Relaxed structures: CuAu(101) on TaN-ended Ta2N(−12−11) (ε-Fe2N structure)

The metal film is strained to fit the substrate, and the learned potential PET-MAD placed it. DFT then relaxed the substrate's upper half and the film's two nearest planes, with the rest of the film rigid.

The strained film alone (16 Au and 16 Cu atoms), relaxed in r2SCAN+rVV10:
32
Lattice="-1.4244 7.0747 0 -7.2167 0 0 0 0 28.2051" pbc="T T F"
Au -0.767 0.023 15.841
Au -2.926 1.793 15.839
Au -5.086 3.563 15.845
Au -7.247 5.33 15.842
Cu -5.436 0.931 15.934
Cu -7.591 2.706 15.937
Cu -2.536 4.472 15.931
Cu -4.696 6.244 15.932
Cu -2.151 0.535 18.089
Au -6.841 1.416 18.145
Cu -4.311 2.303 18.088
Au -1.783 3.186 18.142
Cu -6.47 4.071 18.087
Au -3.943 4.956 18.143
Cu -1.415 5.841 18.089
Au -6.105 6.722 18.144
Cu -6.023 0.214 20.346
Au -3.494 1.098 20.346
Cu -0.966 1.982 20.346
Au -5.655 2.867 20.346
Cu -3.126 3.751 20.346
Au -7.815 4.635 20.346
Cu -5.287 5.52 20.346
Au -2.759 6.404 20.346
Au -0.195 0.721 22.562
Cu -4.883 1.605 22.562
Au -2.355 2.49 22.562
Cu -7.043 3.374 22.562
Au -4.515 4.258 22.562
Cu -1.987 5.143 22.562
Au -6.676 6.027 22.562
Cu -4.147 6.911 22.562

The substrate's slab alone (12 N and 24 Ta atoms), relaxed in r2SCAN+rVV10:
36
Lattice="-1.4244 7.0747 0 -7.2167 0 0 0 0 28.2051" pbc="T T F"
N -0.527 0.43 5.5
N -7.477 4.167 6.297
Ta -7.742 6.339 6.347
N -5.561 6.509 6.298
Ta -4.422 1.505 6.499
Ta -2.348 4.039 6.504
Ta -7.279 2.023 6.606
Ta -3.421 6.739 6.606
Ta -5.412 4.431 6.736
N -3.9 3.191 7.622
Ta -2.381 1.95 8.574
Ta -7.63 4.303 8.619
Ta -5.725 6.631 8.619
N -7.47 2.177 8.788
N -3.608 6.893 8.788
Ta -0.046 0.038 8.975
Ta -5.332 2.397 8.974
Ta -3.403 4.754 8.974
N -7.216 5.907 9.959
Ta -7.673 2.344 10.932
Ta -5.75 4.707 10.914
Ta -3.814 7.059 10.931
N -5.531 2.59 11.16
N -3.632 4.91 11.16
Ta -5.364 0.436 11.288
Ta -3.391 2.776 11.314
Ta -1.488 5.171 11.288
N -1.884 1.541 12.314
Ta -0.368 0.3 13.179
Ta -5.741 2.693 13.248
Ta -3.774 5.096 13.248
Ta -3.426 0.716 13.467
Ta -1.379 3.216 13.465
Ta -6.688 5.474 13.455
N -5.505 0.566 13.632
N -1.642 5.284 13.633

The strained film alone (16 Au and 16 Cu atoms), relaxed in r2SCAN+rVV10:
32
Lattice="-1.4244 7.0747 0 -7.2167 0 0 0 0 28.2051" pbc="T T F"
Au -3.442 0.81 15.788
Au -5.603 2.579 15.788
Au -7.763 4.347 15.788
Au -2.707 6.116 15.788
Cu -0.893 1.72 15.866
Cu -3.053 3.489 15.866
Cu -5.213 5.257 15.866
Cu -7.373 7.026 15.866
Cu -4.798 1.356 18.031
Cu -6.958 3.125 18.031
Cu -1.902 4.893 18.031
Cu -4.062 6.662 18.031
Au -0.109 0.473 18.087
Au -2.269 2.241 18.087
Au -4.429 4.01 18.087
Au -6.59 5.779 18.087
Au -3.924 0.219 20.288
Cu -1.396 1.104 20.288
Au -6.084 1.988 20.288
Cu -3.556 2.872 20.288
Au -1.028 3.757 20.288
Cu -5.716 4.641 20.288
Au -3.188 5.525 20.288
Cu -7.876 6.41 20.288
Cu -5.313 0.727 22.504
Au -2.784 1.611 22.504
Cu -7.473 2.495 22.504
Au -4.945 3.38 22.504
Cu -2.416 4.264 22.504
Au -7.105 5.148 22.504
Cu -4.577 6.033 22.504
Au -2.049 6.917 22.504
